Relaxed structures from a DFT study of the asymmetric 25° grain boundary (-2 2 0 5)/(-1 1 0 1) in hcp Ru

They can include metastable forms and reference structures, such as a clean host or a free molecule. Learned potentials proposed many of the starting structures, and made any amorphous part.

A form of the boundary (Ru264), relaxed in r2SCAN:
264
Lattice="8.1123 0 -0.003 1.3521 14.5367 -0.0088 -1.3379 6.9207 30.5955" pbc="T T T"
Ru 2.704 12.635 0.047
Ru 5.409 12.636 0.047
Ru 8.113 12.635 0.047
Ru 1.351 8.221 0.63
Ru 4.055 8.221 0.63
Ru 6.759 8.221 0.63
Ru 1.353 4.427 0.757
Ru 4.057 4.427 0.757
Ru 6.761 4.427 0.757
Ru 1.352 14.529 1.315
Ru 4.056 14.529 1.315
Ru 6.76 14.529 1.315
Ru 1.354 10.751 1.44
Ru 4.058 10.751 1.44
Ru 6.762 10.751 1.44
Ru 2.705 6.306 2.004
Ru 5.409 6.306 2.004
Ru 8.113 6.306 2.004
Ru 2.705 2.519 2.137
Ru 5.409 2.519 2.137
Ru 8.113 2.519 2.137
Ru 2.704 12.635 2.686
Ru 5.408 12.635 2.686
Ru 8.112 12.635 2.686
Ru 2.704 8.827 2.777
Ru 5.408 8.827 2.777
Ru 8.112 8.827 2.777
Ru 1.351 4.412 3.416
Ru 4.055 4.412 3.416
Ru 6.759 4.412 3.416
Ru 2.705 15.19 3.46
Ru 5.409 15.19 3.46
Ru 8.114 15.19 3.46
Ru 1.352 10.711 4.083
Ru 4.056 10.711 4.083
Ru 6.76 10.711 4.083
Ru 1.354 6.939 4.181
Ru 4.058 6.939 4.181
Ru 6.762 6.939 4.181
Ru 0.001 2.523 4.846
Ru 2.705 2.523 4.846
Ru 5.409 2.523 4.846
Ru 1.355 13.223 4.884
Ru 4.059 13.223 4.884
Ru 6.763 13.223 4.884
Ru 2.704 8.802 5.403
Ru 5.409 8.802 5.403
Ru 8.113 8.802 5.403
Ru 2.705 4.994 5.578
Ru 5.409 4.994 5.578
Ru 8.113 4.994 5.578
Ru 2.705 15.074 6.041
Ru 5.409 15.074 6.041
Ru 8.113 15.074 6.041
Ru 2.707 11.405 6.223
Ru 5.411 11.405 6.223
Ru 8.115 11.405 6.223
Ru 1.352 6.943 6.784
Ru 4.056 6.943 6.784
Ru 6.76 6.943 6.784
Ru 1.353 3.22 7.095
Ru 4.057 3.22 7.095
Ru 6.761 3.22 7.096
Ru 1.355 13.432 7.685
Ru 4.059 13.432 7.685
Ru 6.763 13.432 7.685
Ru 2.706 8.777 8.029
Ru 5.41 8.777 8.029
Ru 8.115 8.777 8.029
Ru 0.001 5.193 8.226
Ru 2.705 5.193 8.227
Ru 5.409 5.193 8.226
Ru 1.354 10.955 8.378
Ru 4.058 10.955 8.378
Ru 6.762 10.955 8.378
Ru 2.707 15.645 8.429
Ru 5.412 15.645 8.429
Ru 8.116 15.645 8.429
Ru 1.355 7.506 9.812
Ru 4.059 7.506 9.812
Ru 6.763 7.506 9.812
Ru 0.004 2.783 9.932
Ru 2.708 2.783 9.932
Ru 5.412 2.783 9.932
Ru 2.707 12.409 10.003
Ru 5.411 12.409 10.003
Ru 8.115 12.409 10.003
Ru 1.355 14.634 10.329
Ru 4.059 14.634 10.329
Ru 6.763 14.634 10.329
Ru 1.354 4.986 10.411
Ru 4.059 4.986 10.411
Ru 6.763 4.986 10.411
Ru 2.706 9.745 10.389
Ru 5.41 9.745 10.389
Ru 8.115 9.745 10.389
Ru 1.354 11.297 12.048
Ru 4.058 11.297 12.048
Ru 6.763 11.297 12.048
Ru 2.706 16.162 12
Ru 5.41 16.162 12
Ru 8.115 16.162 12
Ru 0.002 6.457 12.069
Ru 2.706 6.457 12.069
Ru 5.41 6.457 12.069
Ru 0.002 3.828 12.394
Ru 2.706 3.828 12.394
Ru 5.41 3.828 12.394
Ru 1.355 8.664 12.384
Ru 4.059 8.664 12.384
Ru 6.763 8.664 12.384
Ru 2.707 13.529 12.413
Ru 5.411 13.529 12.413
Ru 8.115 13.529 12.413
Ru 1.354 5.321 14.102
Ru 4.058 5.321 14.102
Ru 6.762 5.321 14.102
Ru 2.706 10.157 14.101
Ru 5.41 10.157 14.101
Ru 8.114 10.157 14.101
Ru 1.354 15.016 14.092
Ru 4.058 15.016 14.092
Ru 6.762 15.016 14.092
Ru 1.354 12.399 14.442
Ru 4.058 12.399 14.442
Ru 6.762 12.399 14.442
Ru 2.706 17.243 14.438
Ru 5.41 17.243 14.438
Ru 8.114 17.243 14.438
Ru 0.002 7.553 14.469
Ru 2.706 7.553 14.469
Ru 5.41 7.553 14.469
Ru 2.705 13.887 16.13
Ru 5.409 13.887 16.13
Ru 8.113 13.887 16.13
Ru 0.001 4.196 16.161
Ru 2.705 4.196 16.161
Ru 5.409 4.196 16.161
Ru 1.353 9.041 16.157
Ru 4.057 9.041 16.157
Ru 6.761 9.041 16.157
Ru 1.353 6.424 16.507
Ru 4.057 6.424 16.507
Ru 6.761 6.424 16.507
Ru 0.001 11.283 16.498
Ru 2.705 11.283 16.498
Ru 5.409 11.283 16.498
Ru 1.353 16.119 16.497
Ru 4.057 16.119 16.497
Ru 6.761 16.119 16.497
Ru 0 7.911 18.186
Ru 2.704 7.911 18.186
Ru 5.408 7.911 18.186
Ru 1.352 12.776 18.215
Ru 4.056 12.776 18.215
Ru 6.76 12.776 18.215
Ru 2.705 17.611 18.205
Ru 5.409 17.611 18.205
Ru 8.113 17.611 18.205
Ru 2.705 14.983 18.53
Ru 5.409 14.983 18.53
Ru 8.113 14.983 18.53
Ru 0 5.278 18.599
Ru 2.705 5.278 18.599
Ru 5.409 5.278 18.599
Ru 1.352 10.143 18.551
Ru 4.057 10.143 18.551
Ru 6.761 10.143 18.551
Ru 0.001 11.695 20.211
Ru 2.705 11.695 20.21
Ru 5.409 11.695 20.21
Ru 1.352 16.454 20.188
Ru 4.056 16.454 20.188
Ru 6.761 16.454 20.188
Ru 1.352 6.806 20.27
Ru 4.056 6.806 20.27
Ru 6.76 6.806 20.27
Ru 0 9.031 20.596
Ru 2.704 9.031 20.596
Ru 5.408 9.031 20.596
Ru 2.703 18.657 20.667
Ru 5.407 18.657 20.667
Ru 8.111 18.657 20.667
Ru 1.352 13.933 20.787
Ru 4.056 13.933 20.787
Ru 6.76 13.933 20.787
Ru -0.001 5.795 22.17
Ru 2.703 5.795 22.17
Ru 5.408 5.795 22.17
Ru 1.353 10.485 22.221
Ru 4.057 10.485 22.221
Ru 6.761 10.485 22.221
Ru 2.706 16.247 22.373
Ru 5.41 16.247 22.372
Ru 8.114 16.246 22.373
Ru 0 12.663 22.57
Ru 2.705 12.663 22.57
Ru 5.409 12.663 22.57
Ru 1.352 8.008 22.914
Ru 4.056 8.008 22.914
Ru 6.76 8.008 22.914
Ru 1.354 18.22 23.503
Ru 4.058 18.22 23.504
Ru 6.762 18.22 23.504
Ru 1.355 14.497 23.815
Ru 4.059 14.497 23.815
Ru 6.763 14.497 23.815
Ru 0 10.035 24.376
Ru 2.704 10.035 24.376
Ru 5.408 10.035 24.376
Ru 0.002 6.366 24.558
Ru 2.706 6.366 24.558
Ru 5.41 6.366 24.558
Ru 0.002 16.446 25.021
Ru 2.706 16.446 25.021
Ru 5.41 16.446 25.021
Ru 0.002 12.638 25.196
Ru 2.706 12.638 25.196
Ru 5.411 12.638 25.196
Ru 1.352 8.217 25.715
Ru 4.056 8.217 25.715
Ru 6.76 8.217 25.715
Ru 2.706 18.917 25.753
Ru 5.41 18.917 25.753
Ru 8.114 18.917 25.753
Ru 1.353 14.501 26.418
Ru 4.057 14.501 26.418
Ru 6.761 14.501 26.418
Ru 1.355 10.729 26.516
Ru 4.059 10.729 26.516
Ru 6.763 10.729 26.516
Ru 0.001 6.25 27.139
Ru 2.706 6.25 27.139
Ru 5.41 6.25 27.139
Ru 1.356 17.028 27.183
Ru 4.06 17.028 27.183
Ru 6.764 17.028 27.183
Ru 0.003 12.613 27.822
Ru 2.707 12.613 27.822
Ru 5.411 12.613 27.822
Ru 0.003 8.805 27.913
Ru 2.707 8.805 27.913
Ru 5.411 8.805 27.913
Ru 0.002 18.921 28.462
Ru 2.706 18.921 28.462
Ru 5.411 18.921 28.462
Ru 0.002 15.134 28.595
Ru 2.706 15.134 28.595
Ru 5.41 15.134 28.595
Ru 1.353 10.689 29.159
Ru 4.057 10.689 29.159
Ru 6.761 10.689 29.159
Ru 1.355 6.911 29.284
Ru 4.059 6.911 29.284
Ru 6.763 6.911 29.284
Ru 1.354 17.013 29.842
Ru 4.058 17.013 29.842
Ru 6.762 17.013 29.842
Ru 1.356 13.219 29.969
Ru 4.06 13.219 29.969
Ru 6.764 13.219 29.969
Ru 0.002 8.804 30.552
Ru 2.706 8.804 30.552
Ru 5.411 8.804 30.552

A form of the boundary (Ru270), relaxed in r2SCAN:
270
Lattice="8.1123 0 -0.0033 1.3521 14.5367 -0.0157 -1.3393 -5.6825 31.2275" pbc="T T T"
Ru 2.704 5.06 0.307
Ru 5.408 5.06 0.307
Ru 8.112 5.06 0.307
Ru 2.705 1.263 0.402
Ru 5.409 1.263 0.402
Ru 8.113 1.263 0.402
Ru 2.704 11.372 0.955
Ru 5.408 11.372 0.955
Ru 8.112 11.372 0.955
Ru 2.706 7.579 1.096
Ru 5.41 7.579 1.096
Ru 8.114 7.579 1.096
Ru 1.352 3.149 1.674
Ru 4.056 3.149 1.674
Ru 6.76 3.149 1.674
Ru 2.704 13.902 1.784
Ru 5.409 13.902 1.784
Ru 8.113 13.902 1.784
Ru 1.352 9.468 2.327
Ru 4.056 9.468 2.327
Ru 6.76 9.469 2.327
Ru 1.352 5.679 2.485
Ru 4.056 5.679 2.485
Ru 6.76 5.679 2.485
Ru 2.705 1.244 3.047
Ru 5.409 1.244 3.047
Ru 8.113 1.244 3.047
Ru 1.352 12.007 3.101
Ru 4.057 12.007 3.101
Ru 6.761 12.007 3.101
Ru 2.706 3.782 3.844
Ru 5.41 3.782 3.844
Ru 8.115 3.782 3.844
Ru 2.704 7.576 3.752
Ru 5.408 7.576 3.752
Ru 8.112 7.576 3.752
Ru 1.351 -0.645 4.462
Ru 4.055 -0.645 4.462
Ru 6.759 -0.645 4.462
Ru 2.704 10.107 4.477
Ru 5.408 10.107 4.477
Ru 8.112 10.107 4.477
Ru 1.352 5.667 5.13
Ru 4.056 5.667 5.13
Ru 6.76 5.667 5.13
Ru 1.352 1.855 5.248
Ru 4.056 1.855 5.248
Ru 6.761 1.855 5.248
Ru 1.353 11.96 5.727
Ru 4.057 11.96 5.727
Ru 6.761 11.96 5.727
Ru 1.352 8.147 5.956
Ru 4.056 8.147 5.956
Ru 6.76 8.147 5.956
Ru 2.705 3.752 6.486
Ru 5.409 3.752 6.486
Ru 8.113 3.752 6.486
Ru 0.003 -0.05 6.698
Ru 2.708 -0.05 6.698
Ru 5.412 -0.05 6.698
Ru 2.705 10.082 7.076
Ru 5.409 10.082 7.076
Ru 8.113 10.082 7.076
Ru 2.704 6.326 7.329
Ru 5.408 6.326 7.329
Ru 8.112 6.326 7.329
Ru 1.352 1.961 7.801
Ru 4.056 1.961 7.801
Ru 6.76 1.961 7.801
Ru 1.352 12.113 8.238
Ru 4.056 12.113 8.238
Ru 6.76 12.113 8.238
Ru 1.354 8.47 8.627
Ru 4.058 8.47 8.627
Ru 6.762 8.47 8.627
Ru 1.354 -0.444 9.15
Ru 4.058 -0.444 9.15
Ru 6.762 -0.444 9.15
Ru 2.706 4.059 9.156
Ru 5.41 4.059 9.156
Ru 8.114 4.059 9.156
Ru 1.352 6.221 9.617
Ru 4.056 6.221 9.617
Ru 6.76 6.221 9.617
Ru 2.703 10.491 9.663
Ru 5.407 10.491 9.663
Ru 8.111 10.491 9.663
Ru 0 1.658 9.919
Ru 2.704 1.658 9.919
Ru 5.408 1.658 9.919
Ru 0.003 -1.835 11.029
Ru 2.707 -1.835 11.029
Ru 5.411 -1.835 11.03
Ru 2.706 8.002 11.133
Ru 5.41 8.002 11.133
Ru 8.114 8.002 11.133
Ru 1.354 3.196 11.406
Ru 4.058 3.196 11.406
Ru 6.763 3.196 11.406
Ru 1.352 0.34 11.694
Ru 4.056 0.34 11.694
Ru 6.761 0.34 11.694
Ru 2.705 5.386 11.682
Ru 5.409 5.386 11.682
Ru 8.113 5.386 11.682
Ru 1.353 10.213 11.797
Ru 4.057 10.213 11.797
Ru 6.761 10.213 11.797
Ru 1.353 6.86 13.34
Ru 4.057 6.86 13.34
Ru 6.761 6.86 13.34
Ru 0.002 1.978 13.407
Ru 2.706 1.978 13.407
Ru 5.41 1.978 13.407
Ru 2.705 11.726 13.391
Ru 5.409 11.726 13.391
Ru 8.113 11.726 13.391
Ru -0.001 -0.622 13.735
Ru 2.704 -0.622 13.735
Ru 5.408 -0.622 13.735
Ru 2.704 9.063 13.711
Ru 5.408 9.063 13.711
Ru 8.112 9.063 13.711
Ru 1.352 4.221 13.764
Ru 4.056 4.221 13.764
Ru 6.76 4.221 13.764
Ru 1.353 0.851 15.438
Ru 4.057 0.851 15.438
Ru 6.761 0.851 15.438
Ru 2.705 5.734 15.43
Ru 5.409 5.734 15.43
Ru 8.113 5.734 15.43
Ru 1.353 10.573 15.404
Ru 4.057 10.573 15.404
Ru 6.761 10.573 15.404
Ru 1.351 -1.751 15.817
Ru 4.055 -1.751 15.817
Ru 6.759 -1.751 15.817
Ru -0.001 3.088 15.791
Ru 2.703 3.088 15.791
Ru 5.407 3.088 15.791
Ru 1.351 7.971 15.783
Ru 4.055 7.971 15.783
Ru 6.759 7.971 15.783
Ru 0 -0.241 17.51
Ru 2.704 -0.241 17.51
Ru 5.408 -0.241 17.51
Ru 1.352 4.6 17.457
Ru 4.056 4.6 17.457
Ru 6.76 4.6 17.457
Ru 2.705 9.444 17.486
Ru 5.409 9.444 17.486
Ru 8.113 9.444 17.486
Ru -0.001 -2.905 17.83
Ru 2.703 -2.905 17.83
Ru 5.407 -2.905 17.83
Ru 2.702 6.844 17.814
Ru 5.406 6.844 17.814
Ru 8.11 6.844 17.814
Ru 1.351 1.962 17.881
Ru 4.055 1.962 17.881
Ru 6.759 1.962 17.881
Ru 1.351 -1.391 19.424
Ru 4.055 -1.391 19.424
Ru 6.759 -1.391 19.424
Ru -0.001 3.436 19.539
Ru 2.703 3.436 19.539
Ru 5.407 3.436 19.539
Ru 1.352 8.482 19.527
Ru 4.056 8.482 19.527
Ru 6.76 8.482 19.527
Ru 1.35 5.626 19.815
Ru 4.054 5.626 19.815
Ru 6.758 5.626 19.815
Ru -0.002 0.82 20.088
Ru 2.702 0.82 20.088
Ru 5.406 0.82 20.088
Ru 2.701 10.657 20.191
Ru 5.405 10.657 20.192
Ru 8.109 10.657 20.192
Ru 2.704 7.164 21.302
Ru 5.408 7.164 21.302
Ru 8.112 7.164 21.302
Ru 0.001 -1.669 21.558
Ru 2.705 -1.669 21.558
Ru 5.409 -1.669 21.558
Ru 1.352 2.601 21.604
Ru 4.056 2.601 21.604
Ru 6.76 2.601 21.604
Ru -0.002 4.763 22.065
Ru 2.702 4.763 22.065
Ru 5.406 4.763 22.065
Ru 1.35 9.265 22.071
Ru 4.054 9.265 22.071
Ru 6.758 9.265 22.071
Ru 1.35 0.352 22.594
Ru 4.055 0.352 22.594
Ru 6.759 0.352 22.594
Ru 1.352 -3.292 22.983
Ru 4.056 -3.292 22.983
Ru 6.76 -3.292 22.983
Ru 1.352 6.861 23.42
Ru 4.056 6.861 23.42
Ru 6.76 6.861 23.42
Ru 0 2.495 23.892
Ru 2.705 2.495 23.892
Ru 5.409 2.495 23.892
Ru -0.001 -1.26 24.145
Ru 2.703 -1.26 24.145
Ru 5.408 -1.26 24.145
Ru 2.701 8.872 24.523
Ru 5.405 8.872 24.523
Ru 8.109 8.872 24.523
Ru -0.001 5.07 24.736
Ru 2.703 5.07 24.736
Ru 5.408 5.07 24.736
Ru 1.352 0.675 25.265
Ru 4.056 0.675 25.265
Ru 6.76 0.675 25.265
Ru 1.351 -3.138 25.494
Ru 4.055 -3.138 25.494
Ru 6.759 -3.138 25.494
Ru 1.352 6.966 25.973
Ru 4.056 6.966 25.973
Ru 6.76 6.966 25.973
Ru 1.352 3.155 26.091
Ru 4.056 3.155 26.091
Ru 6.76 3.155 26.091
Ru 0 -1.285 26.744
Ru 2.704 -1.285 26.744
Ru 5.408 -1.285 26.744
Ru 1.354 9.467 26.759
Ru 4.058 9.467 26.759
Ru 6.762 9.467 26.759
Ru -0.002 5.04 27.377
Ru 2.702 5.04 27.377
Ru 5.406 5.04 27.377
Ru 0 1.246 27.469
Ru 2.704 1.246 27.469
Ru 5.408 1.246 27.469
Ru 1.352 -3.185 28.12
Ru 4.056 -3.185 28.12
Ru 6.76 -3.185 28.12
Ru -0.001 7.577 28.174
Ru 2.703 7.577 28.174
Ru 5.407 7.577 28.174
Ru 1.352 3.143 28.736
Ru 4.056 3.143 28.736
Ru 6.76 3.143 28.736
Ru 1.352 -0.647 28.894
Ru 4.056 -0.647 28.894
Ru 6.76 -0.647 28.894
Ru 0 -5.081 29.437
Ru 2.704 -5.081 29.437
Ru 5.408 -5.081 29.437
Ru 1.352 5.673 29.547
Ru 4.056 5.673 29.547
Ru 6.76 5.673 29.547
Ru -0.002 1.242 30.125
Ru 2.702 1.242 30.125
Ru 5.406 1.242 30.125
Ru 0 -2.551 30.266
Ru 2.705 -2.551 30.266
Ru 5.409 -2.551 30.266
Ru -0.001 7.559 30.819
Ru 2.703 7.559 30.819
Ru 5.407 7.559 30.819
Ru 0 3.762 30.914
Ru 2.704 3.762 30.914
Ru 5.408 3.762 30.914

A form of the boundary (Ru276), relaxed in r2SCAN:
276
Lattice="8.1123 0 -0.0035 1.3521 14.5367 -0.0099 2.7172 -5.0929 31.9749" pbc="T T T"
Ru 0.677 5.361 0.022
Ru 3.381 5.361 0.022
Ru 6.085 5.361 0.022
Ru 2.028 0.952 0.595
Ru 4.732 0.952 0.595
Ru 7.436 0.952 0.595
Ru 3.381 11.716 0.8
Ru 6.085 11.716 0.8
Ru 8.789 11.716 0.8
Ru 2.029 7.25 1.302
Ru 4.733 7.25 1.302
Ru 7.437 7.25 1.302
Ru 2.028 3.474 1.357
Ru 4.732 3.474 1.357
Ru 7.436 3.474 1.357
Ru 2.028 13.6 2.085
Ru 4.732 13.599 2.085
Ru 7.436 13.6 2.085
Ru 2.03 9.802 2.166
Ru 4.734 9.802 2.166
Ru 7.438 9.802 2.166
Ru 3.38 5.346 2.691
Ru 6.085 5.346 2.691
Ru 8.789 5.346 2.691
Ru 0.676 1.573 2.767
Ru 3.381 1.573 2.767
Ru 6.085 1.573 2.767
Ru 3.382 7.86 3.43
Ru 6.086 7.86 3.43
Ru 8.79 7.86 3.43
Ru 3.382 11.698 3.453
Ru 6.086 11.698 3.453
Ru 8.79 11.698 3.453
Ru 2.028 3.429 3.988
Ru 4.732 3.429 3.988
Ru 7.436 3.429 3.988
Ru 2.029 -0.342 4.295
Ru 4.733 -0.342 4.295
Ru 7.437 -0.342 4.295
Ru 2.028 9.782 4.812
Ru 4.732 9.782 4.812
Ru 7.436 9.782 4.812
Ru 2.032 5.907 4.907
Ru 4.736 5.907 4.907
Ru 7.44 5.907 4.907
Ru 3.382 1.622 5.384
Ru 6.086 1.622 5.384
Ru 8.79 1.622 5.384
Ru 2.029 12.327 5.712
Ru 4.734 12.327 5.712
Ru 7.438 12.327 5.712
Ru 3.382 7.814 5.932
Ru 6.086 7.814 5.932
Ru 8.79 7.814 5.932
Ru 2.027 3.73 6.525
Ru 4.731 3.73 6.525
Ru 7.435 3.73 6.525
Ru 2.028 0.08 6.976
Ru 4.732 0.08 6.976
Ru 7.436 0.08 6.976
Ru 3.38 10.186 7.017
Ru 6.084 10.186 7.017
Ru 8.788 10.186 7.017
Ru 3.381 5.732 7.476
Ru 6.086 5.732 7.476
Ru 8.79 5.732 7.476
Ru 3.38 2.128 7.973
Ru 6.084 2.128 7.973
Ru 8.788 2.128 7.973
Ru 2.029 8.063 8.079
Ru 4.733 8.063 8.079
Ru 7.437 8.063 8.079
Ru 3.382 12.43 8.083
Ru 6.086 12.43 8.083
Ru 8.79 12.43 8.083
Ru 2.031 4.467 9.372
Ru 4.735 4.467 9.372
Ru 7.439 4.467 9.372
Ru 3.382 -0.302 9.478
Ru 6.086 -0.302 9.478
Ru 8.79 -0.302 9.478
Ru 3.383 9.456 9.748
Ru 6.087 9.456 9.748
Ru 8.791 9.456 9.748
Ru 3.381 6.684 9.922
Ru 6.085 6.684 9.922
Ru 8.789 6.684 9.922
Ru 2.029 1.95 10.119
Ru 4.733 1.95 10.119
Ru 7.437 1.95 10.119
Ru 4.734 11.64 10.078
Ru 7.438 11.64 10.078
Ru 10.142 11.64 10.078
Ru 2.029 -1.411 11.711
Ru 4.733 -1.411 11.711
Ru 7.437 -1.411 11.711
Ru 3.381 3.459 11.707
Ru 6.085 3.459 11.707
Ru 8.789 3.459 11.707
Ru 2.03 8.27 11.683
Ru 4.734 8.27 11.683
Ru 7.438 8.27 11.683
Ru 3.382 0.79 12.034
Ru 6.086 0.79 12.034
Ru 8.79 0.79 12.034
Ru 2.029 5.661 11.996
Ru 4.733 5.661 11.996
Ru 7.437 5.661 11.996
Ru 3.381 10.488 12.128
Ru 6.085 10.488 12.128
Ru 8.789 10.488 12.128
Ru 2.028 2.312 13.743
Ru 4.732 2.312 13.743
Ru 7.436 2.312 13.743
Ru 3.381 7.11 13.739
Ru 6.085 7.11 13.739
Ru 8.789 7.11 13.739
Ru 4.733 12.007 13.775
Ru 7.437 12.007 13.775
Ru 10.141 12.007 13.775
Ru 2.028 -0.298 14.118
Ru 4.732 -0.298 14.118
Ru 7.436 -0.298 14.118
Ru 3.38 4.53 14.102
Ru 6.084 4.53 14.102
Ru 8.788 4.53 14.102
Ru 4.732 9.359 14.114
Ru 7.436 9.359 14.114
Ru 10.14 9.359 14.114
Ru 3.379 1.183 15.815
Ru 6.084 1.183 15.815
Ru 8.788 1.183 15.815
Ru 4.732 6.016 15.819
Ru 7.436 6.016 15.819
Ru 10.14 6.016 15.819
Ru 3.38 10.851 15.815
Ru 6.084 10.851 15.815
Ru 8.788 10.851 15.815
Ru 3.379 -1.427 16.158
Ru 6.083 -1.427 16.158
Ru 8.788 -1.427 16.158
Ru 2.028 3.408 16.154
Ru 4.732 3.408 16.154
Ru 7.436 3.408 16.154
Ru 3.38 8.24 16.158
Ru 6.084 8.24 16.158
Ru 8.788 8.24 16.158
Ru 2.027 0.064 17.859
Ru 4.731 0.064 17.859
Ru 7.436 0.064 17.859
Ru 3.38 4.893 17.871
Ru 6.084 4.893 17.871
Ru 8.788 4.893 17.871
Ru 4.732 9.721 17.855
Ru 7.436 9.721 17.855
Ru 10.14 9.721 17.855
Ru 2.026 -2.583 18.197
Ru 4.731 -2.583 18.197
Ru 7.435 -2.583 18.197
Ru 3.378 2.313 18.234
Ru 6.082 2.313 18.234
Ru 8.787 2.313 18.234
Ru 4.731 7.112 18.23
Ru 7.435 7.112 18.23
Ru 10.139 7.112 18.23
Ru 3.379 -1.064 19.845
Ru 6.083 -1.064 19.845
Ru 8.787 -1.064 19.845
Ru 3.378 8.634 19.939
Ru 6.082 8.634 19.939
Ru 8.786 8.634 19.939
Ru 4.731 3.762 19.977
Ru 7.435 3.762 19.977
Ru 10.139 3.762 19.977
Ru 4.73 1.154 20.29
Ru 7.434 1.154 20.29
Ru 10.138 1.154 20.29
Ru 3.379 5.964 20.266
Ru 6.083 5.964 20.266
Ru 8.787 5.964 20.266
Ru 4.73 10.834 20.262
Ru 7.434 10.834 20.262
Ru 10.139 10.834 20.262
Ru 2.025 -2.216 21.895
Ru 4.73 -2.216 21.895
Ru 7.434 -2.216 21.895
Ru 4.73 7.473 21.854
Ru 7.434 7.473 21.854
Ru 10.139 7.473 21.854
Ru 3.379 2.74 22.051
Ru 6.083 2.74 22.051
Ru 8.787 2.74 22.051
Ru 3.377 -0.032 22.225
Ru 6.081 -0.032 22.225
Ru 8.785 -0.032 22.225
Ru 3.377 9.726 22.494
Ru 6.081 9.726 22.494
Ru 8.786 9.726 22.494
Ru 4.728 4.956 22.6
Ru 7.432 4.956 22.6
Ru 10.136 4.956 22.6
Ru 3.377 -3.007 23.89
Ru 6.082 -3.007 23.89
Ru 8.786 -3.007 23.89
Ru 4.73 1.361 23.894
Ru 7.434 1.361 23.894
Ru 10.138 1.361 23.894
Ru 3.38 7.296 24
Ru 6.084 7.296 24
Ru 8.788 7.296 24
Ru 3.378 3.692 24.497
Ru 6.082 3.692 24.497
Ru 8.786 3.692 24.497
Ru 3.379 -0.763 24.956
Ru 6.083 -0.763 24.956
Ru 8.788 -0.763 24.956
Ru 4.731 9.344 24.997
Ru 7.435 9.344 24.997
Ru 10.139 9.344 24.997
Ru 4.733 5.694 25.448
Ru 7.437 5.694 25.448
Ru 10.141 5.694 25.448
Ru 3.378 1.61 26.041
Ru 6.082 1.61 26.041
Ru 8.786 1.61 26.041
Ru 4.73 -2.903 26.261
Ru 7.434 -2.903 26.261
Ru 10.138 -2.903 26.261
Ru 6.082 7.801 26.589
Ru 8.786 7.801 26.589
Ru 11.49 7.801 26.585
Ru 4.728 3.517 27.066
Ru 7.432 3.517 27.066
Ru 10.136 3.517 27.066
Ru 4.732 -0.359 27.161
Ru 7.436 -0.359 27.161
Ru 10.14 -0.359 27.161
Ru 4.73 9.765 27.677
Ru 7.435 9.765 27.677
Ru 10.139 9.765 27.677
Ru 4.732 5.995 27.985
Ru 7.436 5.995 27.985
Ru 10.14 5.995 27.985
Ru 3.378 -2.275 28.52
Ru 6.082 -2.275 28.52
Ru 8.786 -2.275 28.52
Ru 3.378 1.563 28.543
Ru 6.082 1.563 28.543
Ru 8.786 1.563 28.543
Ru 6.083 7.851 29.206
Ru 8.787 7.851 29.206
Ru 11.491 7.851 29.206
Ru 3.379 4.077 29.281
Ru 6.083 4.077 29.281
Ru 8.787 4.077 29.281
Ru 4.729 -0.379 29.807
Ru 7.433 -0.379 29.807
Ru 10.138 -0.379 29.807
Ru 4.732 -4.176 29.887
Ru 7.436 -4.176 29.887
Ru 10.14 -4.176 29.887
Ru 4.731 5.949 30.615
Ru 7.435 5.949 30.615
Ru 10.139 5.949 30.615
Ru 4.731 2.173 30.67
Ru 7.435 2.173 30.67
Ru 10.139 2.173 30.67
Ru 3.379 -2.293 31.173
Ru 6.083 -2.293 31.173
Ru 8.787 -2.293 31.173
Ru 4.731 8.472 31.378
Ru 7.436 8.472 31.378
Ru 10.14 8.472 31.378
Ru 6.083 4.062 31.951
Ru 8.787 4.062 31.951
Ru 11.491 4.062 31.951
